Relaxed structures from a DFT study of one Na atom on free-standing monolayer 1T-PtSe2 with two Se vacancies, one in each face and as close as they can be

They can include metastable forms and reference structures, such as a clean host or a free molecule. Learned potentials proposed many of the starting structures, and made any amorphous part.

A slab (NaPt16Se30, net moment 1 μB), relaxed in r2SCAN+rVV10:
47
Lattice="14.737 0 0 -7.3685 12.7626 0 0 0 17" pbc="T T F"
Se 0.878 2.59 6.692
Se -0.931 5.831 6.705
Se 2.772 5.843 6.741
Se -2.787 9.045 6.706
Se 0.932 9.049 6.708
Se 8.255 9.051 6.75
Se -4.687 12.233 6.691
Se -0.925 12.245 6.741
Se 11.964 2.627 6.75
Se 4.634 2.679 6.757
Se 8.293 2.658 6.803
Se 10.123 5.848 6.784
Se 6.446 5.858 6.803
Se 4.65 9.101 6.771
Se 2.836 12.243 6.772
Pt 2.701 1.563 7.975
Pt 0.907 4.753 8.014
Pt -0.926 7.976 8.016
Pt 2.777 7.994 8.046
Pt -2.801 11.176 8.015
Pt 0.94 11.175 8.046
Pt -6.483 11.275 8.048
Pt -0.846 1.514 8.052
Pt 6.424 1.592 8.104
Pt 10.171 1.589 8.118
Pt 4.588 4.772 8.104
Pt 8.29 4.788 8.121
Pt 11.987 4.756 8.067
Pt 6.459 8.017 8.118
Pt 10.11 8.007 8.068
Pt 4.642 11.191 8.14
Se 4.513 0.513 9.369
Se 8.294 0.521 9.406
Se 12.085 0.528 9.402
Se -0.887 3.7 9.369
Se 2.699 3.658 9.369
Se 6.436 3.718 9.442
Se 10.152 3.722 9.433
Se -2.753 6.92 9.364
Se 0.905 6.911 9.351
Se 4.595 6.927 9.406
Se 8.297 6.935 9.433
Se -4.609 10.15 9.37
Se -0.933 10.095 9.352
Se 2.726 10.085 9.389
Se 6.498 10.206 9.401
Na 0.918 0.52 10.309

A slab (NaPt16Se30, net moment 1 μB), relaxed in r2SCAN+rVV10:
47
Lattice="14.737 0 0 -7.3685 12.7626 0 0 0 17" pbc="T T F"
Se 0.89 2.593 6.209
Se 11.992 2.626 6.247
Se 4.65 2.674 6.233
Se -0.935 5.833 6.213
Se 2.755 5.829 6.234
Se -2.792 9.047 6.21
Se 0.92 9.047 6.202
Se 8.257 9.064 6.248
Se -4.708 12.238 6.221
Se -0.934 12.242 6.238
Se 8.304 2.66 6.285
Se 6.477 5.838 6.279
Se 10.121 5.845 6.272
Se 4.645 9.096 6.258
Se 2.829 12.234 6.261
Pt -0.842 1.528 7.539
Pt 2.717 1.576 7.481
Pt 0.922 4.762 7.527
Pt -0.929 7.98 7.521
Pt 2.773 7.986 7.529
Pt -2.812 11.179 7.524
Pt 0.933 11.169 7.54
Pt 6.423 1.588 7.591
Pt 10.178 1.577 7.599
Pt -2.745 4.765 7.567
Pt 4.59 4.77 7.574
Pt 8.28 4.791 7.62
Pt 6.456 8.008 7.592
Pt 10.106 8.013 7.566
Pt 4.63 11.151 7.635
Pt 8.237 11.242 7.555
Se 4.523 0.525 8.863
Se 8.298 0.517 8.894
Se 12.1 0.503 8.866
Se -0.884 3.738 8.898
Se 2.727 3.667 8.859
Se 6.425 3.717 8.925
Se 10.154 3.715 8.923
Se -2.762 6.928 8.865
Se 0.909 6.924 8.858
Se 4.595 6.919 8.884
Se 8.287 6.939 8.924
Se -4.619 10.145 8.875
Se -0.938 10.097 8.854
Se 2.703 10.062 8.893
Se 6.486 10.171 8.897
Na 12.03 2.587 10.798

A slab (NaPt16Se30, net moment 1 μB), relaxed in r2SCAN+rVV10:
47
Lattice="14.737 0 0 -7.3685 12.7626 0 0 0 17" pbc="T T F"
Na 6.46 12.279 6.685
Se 0.854 2.58 7.604
Se 11.963 2.636 7.641
Se 4.625 2.701 7.618
Se -0.947 5.852 7.576
Se 2.756 5.86 7.601
Se 10.106 5.865 7.644
Se -2.801 9.064 7.576
Se 0.915 9.068 7.566
Se 4.652 9.129 7.638
Se 8.238 9.087 7.639
Se -4.734 12.258 7.606
Se -0.943 12.266 7.601
Se 2.837 12.274 7.638
Se 8.286 2.692 7.656
Se 6.447 5.876 7.655
Pt 2.711 1.596 8.866
Pt -2.758 4.78 8.941
Pt 0.892 4.769 8.889
Pt -4.635 8.031 8.941
Pt -0.939 7.998 8.888
Pt 2.763 8.015 8.903
Pt -2.82 11.197 8.89
Pt 0.927 11.195 8.904
Pt 13.835 1.508 8.955
Pt 6.411 1.612 8.961
Pt 10.153 1.611 8.993
Pt 4.575 4.793 8.961
Pt 8.278 4.811 8.991
Pt 6.445 8.034 8.993
Pt 4.649 11.223 9.032
Pt 8.195 11.275 8.956
Se 4.516 0.543 10.235
Se 2.702 3.686 10.235
Se -2.772 6.939 10.225
Se 0.905 6.928 10.204
Se -0.943 10.129 10.205
Se 2.719 10.109 10.249
Se 8.276 0.541 10.266
Se 12.039 0.553 10.315
Se -0.904 3.736 10.259
Se 6.419 3.737 10.3
Se 10.138 3.741 10.302
Se 4.579 6.944 10.266
Se 8.282 6.956 10.302
Se -4.613 10.159 10.258
Se 6.471 10.197 10.315
